Relaxed surfaces of Zr2Ge (I4/mcm)

Miller indices refer to the conventional cell with roughly a = 6.7 Å, c = 5.3 Å. A slab's termination, or an adsorbate's site, needn't be the most stable one. Unless it was free, the lattice is the bulk crystal's, which may come from another functional.

A (101) slab (4 Ge and 8 Zr atoms), relaxed in RPBE:
12
Lattice="5.4806 0 0 1.3589 5.3095 0 0 0 22.1483" pbc="T T F"
Ge 2.035 1.625 7.716
Zr 1.917 4.445 7.676
Zr 4.725 2.342 8.412
Zr 4.81 5.071 9.549
Ge 0.718 0.562 10.05
Zr 2.144 3.025 10.378
Zr 4.695 2.285 11.771
Ge 6.122 4.747 12.099
Zr 2.029 0.239 12.599
Zr 2.114 2.967 13.736
Ge 4.805 3.684 14.433
Zr 4.923 0.864 14.472

A (101) slab with CO added as an adsorbate (1 C, 8 Ge, 1 O and 16 Zr atoms), relaxed in RPBE with the first 12 atoms held:
26
Lattice="-4.1217 5.3095 0 -6.8395 -5.3095 0 0 0 22.1483" pbc="T T F"
Zr -4.923 -0.864 6.426
Zr -3.564 4.445 6.426
Ge -4.805 -3.684 6.466
Ge -3.446 1.625 6.466
Zr -7.595 -2.967 7.162
Zr -6.236 2.342 7.162
Zr -7.51 -0.239 8.299
Zr -2.029 -0.239 8.299
Ge -6.122 -4.747 8.8
Ge -4.763 0.562 8.8
Zr -4.695 -2.285 9.128
Zr -3.336 3.025 9.128
Zr -7.611 -3.006 10.482
Zr -6.257 2.297 10.501
Ge -6.183 -0.566 10.89
Ge -0.733 -0.541 10.86
Zr -8.931 0.195 11.286
Zr -3.46 0.27 11.284
Zr -3.419 2.961 12.486
Zr -4.777 -2.335 12.708
Ge -7.535 -1.693 13.112
Ge -2.013 -1.523 13.092
Zr -7.224 -4.455 13.307
Zr -6.375 0.918 13.281
C -9.314 1.054 13.768
O -8.173 1.423 14.373
